Relaxed surfaces of PdHg (P4/mmm)

Miller indices refer to the conventional cell with roughly a = 3.0 Å, c = 3.7 Å. A slab's termination, or an adsorbate's site, needn't be the most stable one. Unless it was free, the lattice is the bulk crystal's, which may come from another functional.

A (110) slab (4 Hg and 4 Pd atoms), relaxed in RPBE:
8
Lattice="3.8539 0 0 0 4.3983 0 0 0 20.8775" pbc="T T F"
Hg 1.927 2.199 6.885
Pd 0 0 7.318
Hg 1.927 0 9.348
Pd 0 2.199 9.351
Pd 0 0 11.526
Hg 1.927 2.199 11.529
Pd 0 2.199 13.56
Hg 1.927 0 13.992

A (110) slab with OH added as an adsorbate (1 H, 8 Hg, 1 O and 8 Pd atoms), relaxed in RPBE with the first 8 atoms held:
18
Lattice="3.8539 4.3983 0 -3.8539 4.3983 0 0 0 20.8775" pbc="T T F"
Hg -1.927 2.199 5.635
Hg 1.927 2.199 5.635
Pd 0 0 6.068
Pd 0 4.398 6.068
Pd 0 2.199 8.101
Hg -1.927 4.398 8.098
Hg 1.927 4.398 8.098
Pd 0 6.597 8.101
Hg -1.87 2.174 10.288
Hg 1.907 2.238 10.312
Pd -0.004 4.426 10.263
Pd 0 8.791 10.277
Pd 0.053 6.598 12.265
Pd 0.007 2.038 12.387
Hg -1.87 4.372 12.643
Hg 2.083 4.435 12.881
O 0.604 3.259 14.191
H 1.101 2.681 14.797

A (110) slab with OH added as an adsorbate (1 H, 8 Hg, 1 O and 8 Pd atoms), relaxed in RPBE with the first 8 atoms held:
18
Lattice="3.8539 4.3983 0 -3.8539 4.3983 0 0 0 20.8775" pbc="T T F"
Hg -1.927 2.199 5.635
Hg 1.927 2.199 5.635
Pd 0 0 6.068
Pd 0 4.398 6.068
Pd 0 2.199 8.101
Hg -1.927 4.398 8.098
Hg 1.927 4.398 8.098
Pd 0 6.597 8.101
Hg -1.905 2.188 10.293
Pd 0.002 4.389 10.264
Hg -1.945 6.573 10.295
Pd -0.003 8.769 10.294
Pd 0.004 2.407 12.324
Pd 0.006 6.51 12.281
Hg -1.892 4.358 12.813
Hg 1.928 4.37 12.772
O 0.049 0.859 14.035
H 0.087 1.301 14.903

A (110) slab with OH added as an adsorbate (1 H, 8 Hg, 1 O and 8 Pd atoms), relaxed in RPBE with the first 8 atoms held:
18
Lattice="3.8539 4.3983 0 -3.8539 4.3983 0 0 0 20.8775" pbc="T T F"
Hg -1.927 2.199 5.635
Hg 1.927 2.199 5.635
Pd 0 0 6.068
Pd 0 4.398 6.068
Pd 0 2.199 8.101
Hg -1.927 4.398 8.098
Hg 1.927 4.398 8.098
Pd 0 6.597 8.101
Pd -0.002 4.399 10.25
Hg 1.927 2.201 10.342
Pd -3.852 4.397 10.25
Hg 1.926 6.596 10.273
Pd -0.1 2.198 12.317
Pd 0.096 6.597 12.322
Hg -1.92 4.307 12.792
Hg 1.933 4.492 12.803
O 1.877 2.202 13.838
H 1.836 2.199 14.812

A (110) slab with OH added as an adsorbate (1 H, 8 Hg, 1 O and 8 Pd atoms), relaxed in RPBE with the first 8 atoms held:
18
Lattice="3.8539 4.3983 0 -3.8539 4.3983 0 0 0 20.8775" pbc="T T F"
Hg -1.927 2.199 5.635
Hg 1.927 2.199 5.635
Pd 0 0 6.068
Pd 0 4.398 6.068
Pd 0 2.199 8.101
Hg -1.927 4.398 8.098
Hg 1.927 4.398 8.098
Pd 0 6.597 8.101
Hg -1.919 6.597 10.234
Pd -3.841 4.387 10.263
Pd 0.012 4.409 10.263
Hg -1.9 2.199 10.375
Pd 0.209 2.199 12.307
Pd -0.141 6.597 12.306
Hg -1.942 4.418 12.829
Hg 1.912 4.379 12.829
O -1.472 2.199 13.919
H -1.142 2.199 14.837
